Relaxed structures: Pnma Ca2Si(001) on R-3m RbNdO2(10-14)

3 cells of Ca2Si(001) on 4 of RbNdO2(10-14), with [100] along [20-2-1]; the film is strained by +2.1% and +0.8% in the plane and −0.8% along its normal. The learned potential PET-MAD placed the film on the substrate, for up to three pairs of terminations. DFT then relaxed up to 6 Å on each side of the interface, with the rest of the substrate held and the rest of the film rigid, and the same atoms of each slab alone.

The interface (60 Ca, 28 Nd, 56 O, 28 Rb and 30 Si atoms), relaxed in r2SCAN+rVV10:
202
Lattice="0 7.7528 0 -14.5355 0 0 0 0 53.76" pbc="T T F"
Rb -14.531 5.156 7.029
Rb -10.897 5.156 7.029
Rb -7.263 5.156 7.029
Rb -3.629 5.156 7.029
O -12.72 7.481 7.256
O -9.087 7.481 7.256
O -5.453 7.481 7.256
O -1.819 7.481 7.256
Nd -10.904 1.206 7.379
Nd -7.27 1.206 7.379
Nd -3.636 1.206 7.379
Nd -0.003 1.206 7.379
O -12.72 2.878 7.572
O -9.086 2.878 7.572
O -5.452 2.878 7.572
O -1.818 2.878 7.572
O -10.9 1.465 9.728
O -7.267 1.465 9.728
O -3.633 1.465 9.728
O 0.001 1.465 9.728
Nd -12.721 3.103 9.957
Nd -9.088 3.103 9.957
Nd -5.454 3.103 9.957
Nd -1.82 3.103 9.957
Rb -12.715 6.901 10.011
Rb -9.081 6.901 10.011
Rb -5.447 6.901 10.011
Rb -1.813 6.901 10.011
O -10.902 4.665 10.238
O -7.268 4.665 10.238
O -3.634 4.665 10.238
O 0 4.665 10.238
O -12.719 3.244 12.479
O -9.085 3.244 12.479
O -5.451 3.244 12.479
O -1.817 3.244 12.479
Rb -10.902 0.94 12.715
Rb -7.268 0.94 12.715
Rb -3.634 0.94 12.715
Rb 0 0.94 12.715
Nd -10.902 4.816 12.715
Nd -7.268 4.816 12.715
Nd -3.634 4.816 12.715
Nd 0 4.816 12.715
O -12.719 6.388 12.951
O -9.085 6.388 12.951
O -5.451 6.388 12.951
O -1.817 6.388 12.951
O -10.902 4.948 15.125
O -7.268 4.948 15.125
O -3.634 4.948 15.125
O 0 4.948 15.125
Rb -12.719 2.643 15.361
Rb -9.085 2.643 15.361
Rb -5.451 2.643 15.361
Rb -1.817 2.643 15.361
Nd -12.719 6.519 15.361
Nd -9.085 6.519 15.361
Nd -5.451 6.519 15.361
Nd -1.817 6.519 15.361
O -10.902 0.338 15.597
O -7.268 0.338 15.597
O -3.634 0.338 15.597
O 0 0.338 15.597
O -12.719 6.651 17.771
O -9.085 6.651 17.771
O -5.451 6.651 17.771
O -1.817 6.651 17.771
Nd -10.902 0.47 18.007
Nd -7.268 0.47 18.007
Nd -3.634 0.47 18.007
Nd 0 0.47 18.007
Rb -10.902 4.346 18.007
Rb -7.268 4.346 18.007
Rb -3.634 4.346 18.007
Rb 0 4.346 18.007
O -12.719 2.042 18.243
O -9.085 2.042 18.243
O -5.451 2.042 18.243
O -1.817 2.042 18.243
O -10.885 0.615 20.416
O -0.015 0.615 20.417
O -7.244 0.63 20.459
O -3.657 0.63 20.459
Nd -12.718 2.167 20.622
Rb -12.717 6.016 20.56
Nd -9.068 2.202 20.673
Nd -5.451 2.243 20.712
Nd -1.834 2.201 20.673
Rb -9.112 6.071 20.73
Rb -5.45 6.08 20.737
Rb -1.788 6.071 20.729
O -10.892 3.739 20.924
O -0.009 3.739 20.924
O -7.279 3.824 21.022
O -3.622 3.823 21.022
O -12.718 2.211 22.978
O -9.063 2.305 23.017
O -1.837 2.305 23.017
O -5.45 2.38 23.071
O -12.718 5.366 23.113
Rb -10.953 0.056 23.246
Rb -14.486 0.059 23.25
Rb -7.268 0.09 23.332
Rb -3.632 0.088 23.331
Nd -14.443 3.837 23.278
Nd -10.993 3.835 23.28
Nd -7.329 3.874 23.45
Nd -3.572 3.874 23.45
O -9.259 5.455 23.728
O -1.641 5.456 23.728
O -5.45 5.449 23.781
Ca -9.947 5.753 25.868
Ca -0.952 5.752 25.868
Ca -5.45 5.705 26.007
Si -12.717 4.114 26.479
Ca -12.717 1.112 26.684
Ca -7.877 1.104 26.844
Ca -3.023 1.104 26.844
Si -7.819 3.993 26.763
Si -3.08 3.993 26.763
Ca -10.359 3.266 28.091
Ca -0.54 3.266 28.091
Ca -5.449 3.168 28.212
Si -5.45 0.14 28.293
Si -10.3 0.189 28.255
Si -0.599 0.189 28.255
Ca -12.717 5.919 28.89
Ca -7.851 5.853 29.054
Ca -3.047 5.853 29.054
Ca -12.717 2.047 30.354
Ca -7.918 2.072 30.352
Ca -2.98 2.072 30.352
Si -10.294 4.145 30.978
Si -5.449 4.145 30.978
Si -0.604 4.145 30.978
Ca -10.294 7.222 31.219
Ca -5.449 7.222 31.219
Ca -0.604 7.222 31.219
Ca -12.717 4.858 32.569
Ca -7.872 4.858 32.569
Ca -3.026 4.858 32.569
Si -12.717 0.182 32.81
Si -7.872 0.182 32.81
Si -3.027 0.182 32.81
Ca -10.294 2.317 33.476
Ca -5.449 2.317 33.476
Ca -0.604 2.317 33.476
Ca -10.294 6.193 34.776
Ca -5.449 6.193 34.776
Ca -0.604 6.193 34.776
Si -12.717 4.058 35.441
Si -7.872 4.058 35.441
Si -3.026 4.058 35.441
Ca -12.717 0.982 35.683
Ca -7.872 0.982 35.683
Ca -3.027 0.982 35.683
Ca -10.294 3.346 37.032
Ca -5.449 3.346 37.032
Ca -0.604 3.346 37.032
Si -10.294 0.269 37.274
Si -5.449 0.269 37.274
Si -0.604 0.269 37.274
Ca -12.717 5.887 37.939
Ca -7.872 5.887 37.939
Ca -3.027 5.887 37.939
Ca -12.717 2.01 39.239
Ca -7.872 2.01 39.239
Ca -3.027 2.01 39.239
Si -10.294 4.145 39.905
Si -5.449 4.145 39.905
Si -0.604 4.145 39.905
Ca -10.294 7.222 40.147
Ca -5.449 7.222 40.147
Ca -0.604 7.222 40.147
Ca -12.717 4.858 41.496
Ca -7.872 4.858 41.496
Ca -3.026 4.858 41.496
Si -12.717 0.182 41.738
Si -7.872 0.182 41.738
Si -3.027 0.182 41.738
Ca -10.29 2.275 42.394
Ca -5.445 2.275 42.394
Ca -0.6 2.275 42.394
Ca -10.295 6.172 43.679
Ca -5.45 6.172 43.679
Ca -0.605 6.172 43.679
Si -12.725 4.105 44.44
Si -7.88 4.105 44.44
Si -3.035 4.105 44.44
Ca -12.719 1.098 44.568
Ca -7.873 1.098 44.568
Ca -3.028 1.098 44.568
Si -10.297 0.209 46.03
Si -5.452 0.209 46.03
Si -0.606 0.209 46.03
Ca -10.304 3.181 46.034
Ca -5.458 3.181 46.034
Ca -0.613 3.181 46.034
Ca -12.718 6.319 46.626
Ca -7.873 6.319 46.626
Ca -3.028 6.319 46.626

The strained slab of Pnma Ca2Si(001) alone (60 Ca and 30 Si atoms), relaxed in r2SCAN+rVV10:
90
Lattice="0 7.7528 0 -14.5355 0 0 0 0 33.6" pbc="T T F"
Ca -10.295 5.781 6.512
Ca -5.449 5.782 6.512
Ca -0.604 5.781 6.512
Ca -12.718 1.176 7.099
Ca -7.873 1.176 7.099
Ca -3.028 1.176 7.1
Si -12.716 4.169 7.136
Si -7.871 4.17 7.135
Si -3.026 4.169 7.136
Ca -10.293 3.272 8.591
Ca -5.449 3.272 8.591
Ca -0.603 3.271 8.591
Si -10.296 0.252 8.696
Si -5.451 0.252 8.696
Si -0.606 0.251 8.696
Ca -12.716 5.96 9.466
Ca -7.871 5.96 9.465
Ca -3.025 5.959 9.466
Ca -12.713 2.101 10.778
Ca -7.868 2.1 10.778
Ca -3.024 2.101 10.778
Si -10.292 4.188 11.42
Si -5.447 4.188 11.42
Si -0.602 4.188 11.42
Ca -10.292 7.265 11.662
Ca -5.447 7.265 11.662
Ca -0.602 7.265 11.662
Ca -12.715 4.901 13.011
Ca -7.87 4.901 13.011
Ca -3.025 4.901 13.011
Si -12.715 0.225 13.253
Si -7.87 0.225 13.253
Si -3.025 0.225 13.253
Ca -10.292 2.36 13.918
Ca -5.447 2.36 13.918
Ca -0.602 2.36 13.918
Ca -10.292 6.236 15.218
Ca -5.447 6.236 15.218
Ca -0.602 6.236 15.218
Si -12.715 4.101 15.884
Si -7.87 4.101 15.884
Si -3.025 4.101 15.884
Ca -12.715 1.025 16.125
Ca -7.87 1.025 16.125
Ca -3.025 1.025 16.125
Ca -10.292 3.389 17.475
Ca -5.447 3.389 17.475
Ca -0.602 3.389 17.475
Si -10.292 0.312 17.717
Si -5.447 0.312 17.717
Si -0.602 0.312 17.717
Ca -12.715 5.93 18.382
Ca -7.87 5.93 18.382
Ca -3.025 5.93 18.382
Ca -12.715 2.053 19.681
Ca -7.87 2.053 19.681
Ca -3.025 2.053 19.681
Si -10.292 4.188 20.348
Si -5.447 4.188 20.348
Si -0.602 4.188 20.348
Ca -10.292 7.265 20.589
Ca -5.447 7.265 20.589
Ca -0.602 7.265 20.589
Ca -12.715 4.901 21.939
Ca -7.87 4.901 21.939
Ca -3.025 4.901 21.939
Si -12.715 0.225 22.18
Si -7.87 0.225 22.18
Si -3.025 0.225 22.18
Ca -10.288 2.318 22.837
Ca -5.443 2.318 22.837
Ca -0.598 2.318 22.837
Ca -10.293 6.215 24.122
Ca -5.448 6.215 24.122
Ca -0.603 6.215 24.122
Si -12.723 4.148 24.883
Si -7.878 4.148 24.883
Si -3.033 4.148 24.883
Ca -12.717 1.141 25.011
Ca -7.872 1.141 25.011
Ca -3.026 1.141 25.011
Si -10.295 0.252 26.472
Si -5.449 0.252 26.472
Si -0.604 0.252 26.472
Ca -10.302 3.224 26.477
Ca -5.456 3.224 26.477
Ca -0.611 3.224 26.477
Ca -12.716 6.362 27.068
Ca -7.871 6.362 27.068
Ca -3.026 6.362 27.068
